Relaxed crystal structures

LiV(HPO4)(PO4) (Pc), relaxed in r2SCAN+U:
{"group": "Pc", "cell": {"a": 4.802, "b": 7.883, "c": 7.692, "beta": 111.99}, "sites": [["Li", "2a", 0, 0.1263, 0], ["V", "2a", 0.0526, 0.2555, 0.6371], ["H", "2a", 0.5689, 0.2633, 0.1264], ["P", "2a", 0.4126, 0.0919, 0.3791], ["P", "2a", 0.6767, 0.4099, 0.8994], ["O", "2a", 0.2545, 0.0812, 0.8378], ["O", "2a", 0.2655, 0.1898, 0.5019], ["O", "2a", 0.3477, 0.4248, 0.771], ["O", "2a", 0.3589, 0.1866, 0.2005], ["O", "2a", 0.7316, 0.3029, 0.0783], ["O", "2a", 0.7472, 0.0726, 0.5052], ["O", "2a", 0.8142, 0.4158, 0.4557], ["O", "2a", 0.8462, 0.3059, 0.7988]]}

NaTi(HPO4)(PO4) (Pc), relaxed in r2SCAN+U:
{"group": "Pc", "cell": {"a": 4.959, "b": 8.155, "c": 7.858, "beta": 114.34}, "sites": [["Na", "2a", 0, 0.0922, 0.01], ["Ti", "2a", 0.0653, 0.2594, 0.6632], ["H", "2a", 0.5944, 0.2713, 0.1502], ["P", "2a", 0.4098, 0.1049, 0.4017], ["P", "2a", 0.7135, 0.4065, 0.9295], ["O", "2a", 0.2915, 0.0728, 0.8405], ["O", "2a", 0.2044, 0.1771, 0.4889], ["O", "2a", 0.3928, 0.4078, 0.7841], ["O", "2a", 0.3967, 0.2009, 0.2362], ["O", "2a", 0.7497, 0.2996, 0.1006], ["O", "2a", 0.7251, 0.0988, 0.5608], ["O", "2a", 0.8234, 0.4202, 0.4949], ["O", "2a", 0.9126, 0.3256, 0.8483]]}

KTi(HPO4)(PO4) (Pc), relaxed in r2SCAN+U:
{"group": "Pc", "cell": {"a": 4.767, "b": 9.919, "c": 8.023, "beta": 112.59}, "sites": [["K", "2a", 0, 0.0458, 0.02], ["Ti", "2a", 0.0792, 0.3407, 0.6816], ["H", "2a", 0.5691, 0.2833, 0.2271], ["P", "2a", 0.4534, 0.1963, 0.4494], ["P", "2a", 0.7813, 0.3695, 0.9772], ["O", "2a", 0.3931, -0.0549, 0.8789], ["O", "2a", 0.2072, 0.2474, 0.5161], ["O", "2a", 0.4864, 0.3957, 0.8106], ["O", "2a", 0.4499, 0.3016, 0.3051], ["O", "2a", 0.7428, 0.2637, 0.0988], ["O", "2a", 0.7627, 0.204, 0.6141], ["O", "2a", 0.8767, 0.4911, 0.5764], ["O", "2a", 1.0366, 0.3338, 0.9109]]}

LiTi(HAsO4)(AsO4) (Pc), relaxed in r2SCAN+U:
{"group": "Pc", "cell": {"a": 5.05, "b": 8.1, "c": 8.036, "beta": 112.73}, "sites": [["Li", "2a", 0, 0.125, 0], ["Ti", "2a", 0.0423, 0.2534, 0.6477], ["H", "2a", 0.5634, 0.2604, 0.1369], ["As", "2a", 0.4083, 0.0941, 0.388], ["As", "2a", 0.6587, 0.4098, 0.9107], ["O", "2a", 0.2367, 0.0911, 0.8428], ["O", "2a", 0.2653, 0.1936, 0.5196], ["O", "2a", 0.31, 0.4259, 0.7784], ["O", "2a", 0.3426, 0.1882, 0.1941], ["O", "2a", 0.7306, 0.3014, 0.1046], ["O", "2a", 0.7622, 0.0683, 0.5167], ["O", "2a", 0.7983, 0.4015, 0.4705], ["O", "2a", 0.8335, 0.296, 0.811]]}

KV(HPO4)(PO4) (Pc), relaxed in r2SCAN+U:
{"group": "Pc", "cell": {"a": 4.636, "b": 10.151, "c": 7.404, "beta": 105.75}, "sites": [["K", "2a", 0, 0.0856, 0], ["V", "2a", 0.1224, 0.3369, 0.5935], ["H", "2a", 0.4734, 0.306, 0.1693], ["P", "2a", 0.5116, 0.1724, 0.4076], ["P", "2a", 0.7366, 0.4018, 0.8819], ["O", "2a", 0.4266, -0.0334, 0.8529], ["O", "2a", 0.4005, 0.2138, 0.5827], ["O", "2a", 0.4607, 0.4452, 0.7264], ["O", "2a", 0.3487, 0.274, 0.2534], ["O", "2a", 0.6742, 0.3157, 0.0294], ["O", "2a", 0.8495, 0.1955, 0.4586], ["O", "2a", 0.9051, 0.4673, 0.4624], ["O", "2a", 0.9611, 0.3265, 0.794]]}

NaV(HPO4)(PO4) (Pc), relaxed in r2SCAN+U:
{"group": "Pc", "cell": {"a": 4.884, "b": 8.237, "c": 7.662, "beta": 114.26}, "sites": [["Na", "2a", 0, 0.0939, 0], ["V", "2a", 0.0933, 0.2586, 0.6614], ["H", "2a", 0.6123, 0.277, 0.1413], ["P", "2a", 0.4354, 0.0996, 0.404], ["P", "2a", 0.7425, 0.4132, 0.921], ["O", "2a", 0.3327, 0.0782, 0.8496], ["O", "2a", 0.2117, 0.1703, 0.4866], ["O", "2a", 0.4271, 0.409, 0.7607], ["O", "2a", 0.4169, 0.1942, 0.2337], ["O", "2a", 0.7732, 0.3072, 0.0956], ["O", "2a", 0.7476, 0.1011, 0.5742], ["O", "2a", 0.8396, 0.4144, 0.4856], ["O", "2a", 0.9645, 0.3332, 0.8495]]}

NaV(HAsO4)(AsO4) (Pc), relaxed in r2SCAN+U:
{"group": "Pc", "cell": {"a": 5.033, "b": 8.463, "c": 7.872, "beta": 115.09}, "sites": [["Na", "2a", 0, 0.0985, 0], ["V", "2a", 0.1111, 0.2539, 0.6768], ["H", "2a", 0.6307, 0.276, 0.1455], ["As", "2a", 0.4538, 0.0941, 0.4208], ["As", "2a", 0.7535, 0.4213, 0.9272], ["O", "2a", 0.368, 0.1012, 0.8685], ["O", "2a", 0.1986, 0.1576, 0.4977], ["O", "2a", 0.4215, 0.4085, 0.7447], ["O", "2a", 0.4218, 0.186, 0.2303], ["O", "2a", 0.8011, 0.3104, 0.1201], ["O", "2a", 0.7847, 0.0955, 0.6115], ["O", "2a", 0.831, 0.3915, 0.4948], ["O", "2a", 1.0064, 0.3382, 0.8658]]}

LiV(HAsO4)(AsO4) (Pc), relaxed in r2SCAN+U:
{"group": "Pc", "cell": {"a": 4.951, "b": 8.036, "c": 7.971, "beta": 111.49}, "sites": [["Li", "2a", 0, 0.1356, 0], ["V", "2a", 0.0433, 0.2524, 0.6389], ["H", "2a", 0.5685, 0.2627, 0.1265], ["As", "2a", 0.4176, 0.0875, 0.3842], ["As", "2a", 0.6528, 0.4184, 0.8945], ["O", "2a", 0.25, 0.0994, 0.845], ["O", "2a", 0.2637, 0.1938, 0.5148], ["O", "2a", 0.3043, 0.4339, 0.7575], ["O", "2a", 0.3525, 0.1824, 0.1906], ["O", "2a", 0.7325, 0.3088, 0.0901], ["O", "2a", 0.7701, 0.0632, 0.52], ["O", "2a", 0.7866, 0.3903, 0.4519], ["O", "2a", 0.8352, 0.299, 0.7953]]}
